Relaxed structures: P63/mcm Zr5Ge3(10-10) on P63/mmc ScAl3C3(0001)

2 cells of Zr5Ge3(10-10) on 10 of ScAl3C3(0001), with [0001] along [01-10]; the film is strained by +3.6% and +3.5% in the plane and −2.3% along its normal. The learned potential PET-MAD placed the film on the substrate, for up to three pairs of terminations. DFT then relaxed up to 6 Å on each side of the interface, with the rest of the substrate held and the rest of the film rigid, and the same atoms of each slab alone.

The interface (90 Al, 90 C, 24 Ge, 30 Sc and 40 Zr atoms), relaxed in r2SCAN+rVV10:
274
Lattice="-5.0137 -2.8947 0 8.3562 -14.4733 0 0 0 51.2" pbc="T T F"
Sc 3.464 -17.295 6.772
Sc 1.793 -14.401 6.772
Sc 0.122 -11.506 6.772
Sc -1.55 -8.611 6.772
Sc -3.221 -5.717 6.772
C 6.778 -13.456 7.817
C 5.107 -10.561 7.817
C 3.436 -7.667 7.817
C 1.765 -4.772 7.817
C 0.093 -1.877 7.817
C 4.923 -16.453 8.022
C 3.251 -13.558 8.022
C 1.58 -10.664 8.022
C -0.091 -7.769 8.022
C -1.762 -4.874 8.022
Al 4.917 -12.601 8.421
Al 3.245 -9.706 8.421
Al 1.574 -6.812 8.421
Al -0.097 -3.917 8.421
Al -1.768 -1.022 8.421
Al 3.436 -15.383 8.667
Al 1.765 -12.488 8.667
Al 0.094 -9.594 8.667
Al -1.577 -6.699 8.667
Al -3.249 -3.804 8.667
Al 6.676 -13.516 10.535
C 5.014 -12.546 10.535
Al 5.005 -10.621 10.535
C 3.343 -9.651 10.535
Al 3.334 -7.726 10.535
C 1.672 -6.756 10.535
Al 1.662 -4.832 10.535
C 0 -3.861 10.535
Al -0.009 -1.937 10.535
C -1.671 -0.967 10.535
C 3.334 -15.444 10.63
Al 3.344 -13.509 10.582
C 1.663 -12.55 10.63
Al 1.673 -10.614 10.582
C -0.008 -9.655 10.63
Al 0.002 -7.719 10.582
C -1.679 -6.76 10.63
Al -1.669 -4.825 10.582
C -3.351 -3.866 10.63
Al -3.341 -1.93 10.582
Al 3.343 -15.438 12.598
Al 1.671 -12.543 12.598
Al 5.014 -12.543 12.598
Al 0 -9.649 12.598
Al 3.342 -9.649 12.598
Al -1.671 -6.754 12.598
Al 1.671 -6.754 12.598
Al -3.342 -3.86 12.598
Al 0 -3.86 12.598
Al -1.671 -0.965 12.598
C 3.343 -13.508 13.307
C 6.685 -13.508 13.307
C 1.671 -10.614 13.307
C 5.014 -10.614 13.307
C 0 -7.719 13.307
C 3.342 -7.719 13.307
C -1.671 -4.824 13.307
C 1.671 -4.824 13.307
C -3.342 -1.93 13.307
C 0 -1.93 13.307
Sc 5.014 -14.473 14.763
Sc 3.342 -11.579 14.763
Sc 6.685 -11.579 14.763
Sc 1.671 -8.684 14.763
Sc 5.014 -8.684 14.763
Sc 0 -5.789 14.763
Sc 3.342 -5.789 14.763
Sc -1.671 -2.895 14.763
Sc 1.671 -2.895 14.763
Sc 0 0 14.763
C 3.343 -15.438 16.219
C 1.671 -12.543 16.219
C 5.014 -12.543 16.219
C 0 -9.649 16.219
C 3.342 -9.649 16.219
C -1.671 -6.754 16.219
C 1.671 -6.754 16.219
C -3.342 -3.86 16.219
C 0 -3.86 16.219
C -1.671 -0.965 16.219
Al 3.343 -13.508 16.928
Al 6.685 -13.508 16.928
Al 1.671 -10.614 16.928
Al 5.014 -10.614 16.928
Al 0 -7.719 16.928
Al 3.342 -7.719 16.928
Al -1.671 -4.824 16.928
Al 1.671 -4.824 16.928
Al -3.342 -1.93 16.928
Al 0 -1.93 16.928
Al 3.343 -15.438 18.936
C 3.343 -13.508 18.936
C 6.685 -13.508 18.936
Al 1.671 -12.543 18.936
Al 5.014 -12.543 18.936
C 1.671 -10.614 18.936
C 5.014 -10.614 18.936
Al 0 -9.649 18.936
Al 3.342 -9.649 18.936
C 0 -7.719 18.936
C 3.342 -7.719 18.936
Al -1.671 -6.754 18.936
Al 1.671 -6.754 18.936
C -1.671 -4.824 18.936
C 1.671 -4.824 18.936
Al -3.342 -3.86 18.936
Al 0 -3.86 18.936
C -3.342 -1.93 18.936
C 0 -1.93 18.936
Al -1.671 -0.965 18.936
Al 3.343 -13.508 20.944
Al 6.685 -13.508 20.944
Al 1.671 -10.614 20.944
Al 5.014 -10.614 20.944
Al 0 -7.719 20.944
Al 3.342 -7.719 20.944
Al -1.671 -4.824 20.944
Al 1.671 -4.824 20.944
Al -3.342 -1.93 20.944
Al 0 -1.93 20.944
C 3.343 -15.438 21.653
C 1.671 -12.543 21.653
C 5.014 -12.543 21.653
C 0 -9.649 21.653
C 3.342 -9.649 21.653
C -1.671 -6.754 21.653
C 1.671 -6.754 21.653
C -3.342 -3.86 21.653
C 0 -3.86 21.653
C -1.671 -0.965 21.653
Sc 5.014 -14.473 23.108
Sc 3.342 -11.579 23.108
Sc 6.685 -11.579 23.108
Sc 1.671 -8.684 23.108
Sc 5.014 -8.684 23.108
Sc 0 -5.789 23.108
Sc 3.342 -5.789 23.108
Sc -1.671 -2.895 23.108
Sc 1.671 -2.895 23.108
Sc 0 0 23.108
C 3.343 -13.508 24.564
C 6.685 -13.508 24.564
C 1.671 -10.614 24.564
C 5.014 -10.614 24.564
C 0 -7.719 24.564
C 3.342 -7.719 24.564
C -1.671 -4.824 24.564
C 1.671 -4.824 24.564
C -3.342 -1.93 24.564
C 0 -1.93 24.564
Al 3.343 -15.438 25.273
Al 1.671 -12.543 25.273
Al 5.014 -12.543 25.273
Al 0 -9.649 25.273
Al 3.342 -9.649 25.273
Al -1.671 -6.754 25.273
Al 1.671 -6.754 25.273
Al -3.342 -3.86 25.273
Al 0 -3.86 25.273
Al -1.671 -0.965 25.273
Al 1.667 -10.602 27.207
Al 5.012 -10.599 27.172
Al -1.674 -4.835 27.202
Al 1.671 -4.824 27.157
Al -3.321 -1.933 27.197
Al 0.009 -1.942 27.166
C 3.364 -15.446 27.261
C 1.656 -12.527 27.3
C 5.008 -12.521 27.279
C -0.005 -9.657 27.308
C 3.339 -9.65 27.32
Al 3.333 -7.72 27.28
C -1.687 -6.755 27.299
C 1.671 -6.738 27.313
C -3.34 -3.871 27.281
C -0.002 -3.87 27.3
C -1.648 -0.977 27.264
Al 3.333 -13.508 27.378
Al 6.682 -13.502 27.403
Al -0.001 -7.722 27.459
Al 3.435 -15.534 29.231
Al -1.586 -1.015 29.244
Al 1.646 -12.46 29.318
Al 4.955 -12.453 29.261
Al -0.049 -9.705 29.331
Al -1.697 -6.759 29.311
Al 1.691 -6.659 29.331
Al -0.01 -3.9 29.303
Al -3.364 -3.846 29.276
Al 3.375 -9.679 29.362
C 6.703 -13.514 29.801
C 3.347 -13.519 29.857
C -0.029 -7.704 29.884
C -3.271 -1.958 29.959
C 1.666 -10.611 30.126
C 5.013 -10.594 30.12
C 3.323 -7.715 30.054
C -1.688 -4.842 30.066
C 1.647 -4.784 30.146
C 0.001 -1.953 30.051
Zr 1.798 -14.502 31.2
Sc 5.132 -14.496 31.155
Sc 1.61 -8.64 31.19
Zr -3.359 -5.712 31.372
Sc -1.713 -2.908 31.35
Sc -0.038 -5.807 31.555
Sc 3.397 -11.582 31.711
Zr 0.044 -11.541 31.715
Zr 3.291 -5.786 31.679
Zr -4.925 -2.905 31.698
Ge 2.797 -9.24 33.409
Zr 3.871 -14.906 33.524
Ge 1.593 -13.148 33.488
Ge -2.1 -6.494 33.537
Ge -1.83 -1.374 33.513
Zr 6.209 -13.019 33.75
Zr 0.391 -8.027 33.709
Ge 4.068 -7.239 34.672
Ge 3.415 -17.239 34.845
Ge 0.223 -5.51 34.762
Ge 3.929 -12.69 34.939
Zr -2.287 -3.966 34.911
Zr 0.32 -2.675 35.002
Zr 1.759 -11.062 35.243
Zr 4.496 -9.973 35.276
Zr 5.724 -14.959 36.044
Zr -1.884 -7.634 35.959
Zr 2.357 -14.836 36.134
Zr 1.554 -7.716 36.114
Ge 1.18 -12.813 37.517
Zr 4.199 -12.256 37.517
Zr -0.291 -10.282 37.517
Ge 2.734 -9.72 37.519
Ge -2.998 -5.576 37.517
Zr 0.021 -5.02 37.517
Zr -4.469 -3.045 37.517
Ge -1.444 -2.483 37.519
Zr 5.812 -15.06 39.216
Zr 2.275 -14.713 39.215
Zr 1.634 -7.823 39.216
Zr -1.903 -7.477 39.215
Zr 1.955 -11.271 39.816
Zr 4.463 -9.826 39.813
Zr -2.223 -4.034 39.816
Zr 0.285 -2.59 39.813
Ge 3.607 -17.028 40.161
Ge 4.481 -12.748 40.161
Ge -0.571 -9.791 40.161
Ge 0.302 -5.511 40.161
Ge 1.518 -13.402 41.729
Ge 2.395 -9.132 41.727
Ge -2.66 -6.165 41.729
Ge -1.783 -1.895 41.727
Zr 4.042 -14.886 41.997
Zr 6.548 -13.44 41.997
Zr -0.136 -7.65 41.997
Zr 2.37 -6.203 41.997
Zr 3.721 -11.434 42.571
Zr 0.186 -11.103 42.571
Zr -0.457 -4.198 42.571
Zr -3.992 -3.867 42.571
Ge 3.344 -16.569 44.296
Zr 6.1 -15.559 44.278
Zr 1.985 -14.214 44.28
Ge 4.745 -13.204 44.299
Ge -0.834 -9.332 44.296
Zr 1.921 -8.322 44.278
Zr -2.193 -6.978 44.28
Ge 0.567 -5.968 44.299

The strained slab of P63/mcm Zr5Ge3(10-10) alone (24 Ge and 40 Zr atoms), relaxed in r2SCAN+rVV10:
64
Lattice="-5.0137 -2.8947 0 8.3562 -14.4733 0 0 0 25.6" pbc="T T F"
Zr 3.663 -11.383 6.983
Zr -0.024 -10.789 6.983
Zr -0.515 -4.146 6.983
Zr -4.202 -3.552 6.983
Ge 1.377 -13.214 7.276
Ge 2.262 -8.958 7.274
Ge -2.801 -5.978 7.276
Ge -1.916 -1.721 7.274
Zr 3.909 -14.705 7.363
Zr 6.415 -13.258 7.362
Zr -0.27 -7.468 7.363
Zr 2.237 -6.021 7.362
Ge 3.433 -16.776 9.288
Ge 4.385 -12.634 9.287
Ge -0.745 -9.539 9.288
Ge 0.207 -5.398 9.287
Zr 1.82 -11.087 9.497
Zr 4.327 -9.64 9.498
Zr -2.358 -3.85 9.497
Zr 0.149 -2.403 9.498
Zr 5.727 -14.96 10.054
Zr 2.091 -14.451 10.054
Zr 1.549 -7.723 10.054
Zr -2.087 -7.214 10.054
Ge 1.044 -12.632 11.867
Zr 4.064 -12.076 11.867
Zr -0.426 -10.101 11.867
Ge 2.599 -9.539 11.869
Ge -3.134 -5.395 11.867
Zr -0.115 -4.839 11.867
Zr -4.604 -2.865 11.867
Ge -1.579 -2.303 11.869
Zr 5.676 -14.879 13.566
Zr 2.14 -14.533 13.565
Zr 1.498 -7.642 13.566
Zr -2.038 -7.296 13.565
Zr 1.82 -11.09 14.165
Zr 4.328 -9.646 14.163
Zr -2.358 -3.853 14.165
Zr 0.15 -2.409 14.163
Ge 3.472 -16.847 14.511
Ge 4.345 -12.567 14.51
Ge -0.706 -9.61 14.511
Ge 0.167 -5.331 14.51
Ge 1.383 -13.221 16.079
Ge 2.26 -8.952 16.077
Ge -2.795 -5.985 16.079
Ge -1.918 -1.715 16.077
Zr 3.907 -14.706 16.347
Zr 6.413 -13.259 16.347
Zr -0.271 -7.469 16.347
Zr 2.235 -6.022 16.347
Zr 3.586 -11.254 16.921
Zr 0.05 -10.923 16.921
Zr -0.592 -4.017 16.921
Zr -4.128 -3.686 16.921
Ge 3.209 -16.388 18.645
Zr 5.964 -15.378 18.628
Zr 1.849 -14.034 18.63
Ge 4.61 -13.024 18.649
Ge -0.969 -9.152 18.645
Zr 1.786 -8.141 18.628
Zr -2.329 -6.797 18.63
Ge 0.432 -5.787 18.649

The interface (90 Al, 90 C, 24 Ge, 30 Sc and 40 Zr atoms), relaxed in r2SCAN+rVV10:
274
Lattice="-5.0137 -2.8947 0 8.3562 -14.4733 0 0 0 51.2" pbc="T T F"
Sc 3.464 -17.295 6.638
Sc 1.793 -14.401 6.638
Sc 0.122 -11.506 6.638
Sc -1.55 -8.611 6.638
Sc -3.221 -5.717 6.638
C 6.778 -13.456 7.682
C 5.107 -10.561 7.682
C 3.436 -7.667 7.682
C 1.765 -4.772 7.682
C 0.093 -1.877 7.682
C 4.923 -16.453 7.887
C 3.251 -13.558 7.887
C 1.58 -10.664 7.887
C -0.091 -7.769 7.887
C -1.762 -4.874 7.887
Al 4.917 -12.601 8.287
Al 3.245 -9.706 8.287
Al 1.574 -6.812 8.287
Al -0.097 -3.917 8.287
Al -1.768 -1.022 8.287
Al 3.436 -15.383 8.533
Al 1.765 -12.488 8.533
Al 0.094 -9.594 8.533
Al -1.577 -6.699 8.533
Al -3.249 -3.804 8.533
Al 3.344 -13.509 10.447
Al 6.676 -13.516 10.401
C 5.014 -12.546 10.401
Al 1.673 -10.614 10.447
Al 5.005 -10.621 10.401
C 3.343 -9.651 10.401
Al 0.002 -7.719 10.447
Al 3.334 -7.726 10.401
C 1.672 -6.756 10.401
Al -1.669 -4.825 10.447
Al 1.662 -4.832 10.401
C 0 -3.861 10.401
Al -3.341 -1.93 10.447
Al -0.009 -1.937 10.401
C -1.671 -0.967 10.401
C 3.334 -15.444 10.495
C 1.663 -12.55 10.495
C -0.008 -9.655 10.495
C -1.679 -6.76 10.495
C -3.351 -3.866 10.495
Al 3.343 -15.438 12.464
Al 1.671 -12.543 12.464
Al 5.014 -12.543 12.464
Al 0 -9.649 12.464
Al 3.342 -9.649 12.464
Al -1.671 -6.754 12.464
Al 1.671 -6.754 12.464
Al -3.342 -3.86 12.464
Al 0 -3.86 12.464
Al -1.671 -0.965 12.464
C 3.343 -13.508 13.172
C 6.685 -13.508 13.172
C 1.671 -10.614 13.172
C 5.014 -10.614 13.172
C 0 -7.719 13.172
C 3.342 -7.719 13.172
C -1.671 -4.824 13.172
C 1.671 -4.824 13.172
C -3.342 -1.93 13.172
C 0 -1.93 13.172
Sc 5.014 -14.473 14.629
Sc 3.342 -11.579 14.629
Sc 6.685 -11.579 14.629
Sc 1.671 -8.684 14.629
Sc 5.014 -8.684 14.629
Sc 0 -5.789 14.629
Sc 3.342 -5.789 14.629
Sc -1.671 -2.895 14.629
Sc 1.671 -2.895 14.629
Sc 0 0 14.629
C 3.343 -15.438 16.084
C 1.671 -12.543 16.084
C 5.014 -12.543 16.084
C 0 -9.649 16.084
C 3.342 -9.649 16.084
C -1.671 -6.754 16.084
C 1.671 -6.754 16.084
C -3.342 -3.86 16.084
C 0 -3.86 16.084
C -1.671 -0.965 16.084
Al 3.343 -13.508 16.793
Al 6.685 -13.508 16.793
Al 1.671 -10.614 16.793
Al 5.014 -10.614 16.793
Al 0 -7.719 16.793
Al 3.342 -7.719 16.793
Al -1.671 -4.824 16.793
Al 1.671 -4.824 16.793
Al -3.342 -1.93 16.793
Al 0 -1.93 16.793
Al 3.343 -15.438 18.801
C 3.343 -13.508 18.801
C 6.685 -13.508 18.801
Al 1.671 -12.543 18.801
Al 5.014 -12.543 18.801
C 1.671 -10.614 18.801
C 5.014 -10.614 18.801
Al 0 -9.649 18.801
Al 3.342 -9.649 18.801
C 0 -7.719 18.801
C 3.342 -7.719 18.801
Al -1.671 -6.754 18.801
Al 1.671 -6.754 18.801
C -1.671 -4.824 18.801
C 1.671 -4.824 18.801
Al -3.342 -3.86 18.801
Al 0 -3.86 18.801
C -3.342 -1.93 18.801
C 0 -1.93 18.801
Al -1.671 -0.965 18.801
Al 3.343 -13.508 20.809
Al 6.685 -13.508 20.809
Al 1.671 -10.614 20.809
Al 5.014 -10.614 20.809
Al 0 -7.719 20.809
Al 3.342 -7.719 20.809
Al -1.671 -4.824 20.809
Al 1.671 -4.824 20.809
Al -3.342 -1.93 20.809
Al 0 -1.93 20.809
C 3.343 -15.438 21.518
C 1.671 -12.543 21.518
C 5.014 -12.543 21.518
C 0 -9.649 21.518
C 3.342 -9.649 21.518
C -1.671 -6.754 21.518
C 1.671 -6.754 21.518
C -3.342 -3.86 21.518
C 0 -3.86 21.518
C -1.671 -0.965 21.518
Sc 5.014 -14.473 22.974
Sc 3.342 -11.579 22.974
Sc 6.685 -11.579 22.974
Sc 1.671 -8.684 22.974
Sc 5.014 -8.684 22.974
Sc 0 -5.789 22.974
Sc 3.342 -5.789 22.974
Sc -1.671 -2.895 22.974
Sc 1.671 -2.895 22.974
Sc 0 0 22.974
C 3.343 -13.508 24.43
C 6.685 -13.508 24.43
C 1.671 -10.614 24.43
C 5.014 -10.614 24.43
C 0 -7.719 24.43
C 3.342 -7.719 24.43
C -1.671 -4.824 24.43
C 1.671 -4.824 24.43
C -3.342 -1.93 24.43
C 0 -1.93 24.43
Al 3.343 -15.438 25.139
Al 1.671 -12.543 25.139
Al 5.014 -12.543 25.139
Al 0 -9.649 25.139
Al 3.342 -9.649 25.139
Al -1.671 -6.754 25.139
Al 1.671 -6.754 25.139
Al -3.342 -3.86 25.139
Al 0 -3.86 25.139
Al -1.671 -0.965 25.139
Al 5.024 -10.616 26.905
Al 4.987 -16.401 26.993
Al 0.003 -1.934 27.044
C 3.344 -15.438 27.142
C 5.04 -12.519 27.135
Al 0 -7.737 27.071
C 1.659 -6.741 27.144
Al -1.667 -4.812 27.093
Al 1.675 -4.817 27.055
C -1.679 -1.013 27.135
Al 6.685 -13.534 27.228
C 1.644 -12.553 27.167
C 0.012 -9.65 27.158
C 3.38 -9.65 27.161
Al 3.347 -7.72 27.171
C -1.668 -6.746 27.174
C -3.347 -3.858 27.18
C 0.009 -3.857 27.189
Al 1.709 -10.623 27.337
Al 3.354 -13.473 27.366
Al 3.27 -15.429 29.133
Al 5.11 -12.423 29.148
Al 1.629 -6.736 29.118
Al -1.707 -1.075 29.114
Al 1.492 -12.671 29.202
Al 0.007 -9.717 29.165
Al 3.527 -9.63 29.187
Al -1.664 -6.705 29.171
Al -3.356 -3.841 29.19
Al -0.003 -3.833 29.217
C 3.383 -13.457 29.593
C 6.693 -13.63 29.693
C 1.737 -10.59 29.721
C 3.296 -7.669 29.796
C 0.025 -7.734 29.931
C -1.673 -4.802 29.945
C 4.971 -16.383 30.009
C 1.7 -4.803 29.961
C -0.035 -1.918 29.97
C 4.967 -10.692 30.188
Sc 4.933 -14.352 31.02
Sc 3.062 -11.725 31.036
Sc 1.822 -8.728 31.121
Zr 8.27 -14.465 31.239
Zr -1.676 -8.667 31.195
Sc 0.068 -5.802 31.31
Zr -3.32 -5.671 31.413
Sc -1.734 -2.918 31.386
Zr 5.438 -11.215 32.569
Ge 3.104 -13.785 32.966
Ge 6.476 -13.897 33.087
Ge 1.984 -6.969 33.07
Ge -1.516 -6.686 33.107
Zr 3.343 -8.746 34.527
Zr -2.278 -4.582 34.511
Zr -0.786 -1.447 34.485
Zr 1.934 -11.938 34.577
Zr 0.365 -6.768 35.118
Zr 2.901 -5.365 35.105
Zr 2.292 -15.357 35.154
Zr 4.758 -13.88 35.156
Ge 4.776 -10.985 35.383
Ge 0.48 -9.66 35.404
Ge 0.461 -3.81 35.419
Ge -3.583 -2.327 35.418
Ge 6.798 -14.631 37.003
Ge 2.642 -13.242 37.005
Ge 2.538 -7.441 36.99
Ge -1.608 -6.047 36.998
Zr 2.62 -10.34 37.314
Zr 5.109 -8.872 37.347
Zr -1.563 -3.091 37.334
Zr 0.94 -1.637 37.312
Zr 3.958 -15.571 37.946
Zr 5.432 -12.331 37.946
Zr -0.22 -8.335 37.946
Zr 1.254 -5.094 37.946
Zr 7.045 -15.135 39.644
Zr 2.343 -12.767 39.645
Ge 4.338 -10.429 39.644
Ge 0.879 -10.231 39.647
Zr 2.867 -7.898 39.644
Zr -1.835 -5.531 39.645
Ge 0.16 -3.192 39.644
Ge -3.299 -2.994 39.647
Zr 3.969 -15.594 41.365
Zr 5.414 -12.31 41.359
Zr -0.209 -8.357 41.365
Zr 1.236 -5.073 41.359
Zr 2.605 -10.334 41.992
Zr 5.112 -8.886 41.993
Zr -1.573 -3.097 41.992
Zr 0.934 -1.65 41.993
Ge 6.74 -14.599 42.247
Ge 2.649 -13.303 42.245
Ge 2.562 -7.362 42.247
Ge -1.529 -6.067 42.245
Ge 4.677 -11.015 44.023
Ge 0.537 -9.643 44.03
Ge 0.499 -3.779 44.023
Ge -3.641 -2.406 44.03
Zr 4.688 -13.945 44.132
Zr 7.199 -12.496 44.136
Zr 0.51 -6.709 44.132
Zr 3.021 -5.259 44.136
Zr 1.904 -12.011 44.562
Zr 3.304 -8.65 44.561
Zr -2.275 -4.774 44.562
Zr -0.874 -1.414 44.561

The strained slab of P63/mcm Zr5Ge3(10-10) alone (24 Ge and 40 Zr atoms), relaxed in r2SCAN+rVV10:
64
Lattice="-5.0137 -2.8947 0 8.3562 -14.4733 0 0 0 25.6" pbc="T T F"
Zr 4.266 -16.1 6.944
Ge 6.503 -14.187 6.914
Ge 2.909 -13.75 6.914
Zr 5.146 -11.836 6.944
Zr 0.09 -8.865 6.944
Ge 2.326 -6.951 6.914
Ge -1.268 -6.514 6.914
Zr 0.97 -4.6 6.944
Zr 1.885 -11.976 8.647
Zr 3.35 -8.725 8.647
Zr -2.293 -4.741 8.647
Zr -0.828 -1.488 8.647
Zr 4.706 -13.969 9.211
Zr 7.213 -12.522 9.211
Zr 0.528 -6.732 9.211
Zr 3.035 -5.285 9.211
Ge 4.681 -11.031 9.508
Ge 0.553 -9.67 9.509
Ge 0.503 -3.794 9.508
Ge -3.625 -2.434 9.508
Ge 6.773 -14.654 11.087
Ge 2.64 -13.284 11.087
Ge 2.595 -7.418 11.087
Ge -1.537 -6.047 11.087
Zr 2.617 -10.351 11.432
Zr 5.124 -8.903 11.432
Zr -1.561 -3.114 11.431
Zr 0.946 -1.666 11.431
Zr 3.969 -15.59 12.036
Zr 5.443 -12.35 12.036
Zr -0.209 -8.353 12.036
Zr 1.265 -5.113 12.036
Zr 7.056 -15.153 13.734
Zr 2.354 -12.786 13.734
Ge 4.349 -10.448 13.734
Ge 0.89 -10.249 13.736
Zr 2.878 -7.917 13.734
Zr -1.824 -5.549 13.734
Ge 0.171 -3.211 13.734
Ge -3.288 -3.013 13.736
Zr 5.425 -12.328 15.449
Zr 1.247 -5.092 15.449
Zr 3.98 -15.613 15.455
Zr -0.198 -8.376 15.455
Zr 2.616 -10.352 16.082
Zr 5.123 -8.905 16.083
Zr -1.562 -3.116 16.082
Zr 0.944 -1.669 16.083
Ge 6.751 -14.617 16.337
Ge 2.66 -13.322 16.334
Ge 2.573 -7.381 16.337
Ge -1.518 -6.085 16.334
Ge 4.688 -11.034 18.112
Ge 0.548 -9.662 18.119
Ge 0.51 -3.797 18.112
Ge -3.63 -2.425 18.119
Zr 4.699 -13.964 18.221
Zr 7.21 -12.514 18.226
Zr 0.521 -6.727 18.221
Zr 3.032 -5.278 18.226
Zr 1.914 -12.029 18.651
Zr 3.315 -8.669 18.651
Zr -2.264 -4.793 18.651
Zr -0.863 -1.433 18.651
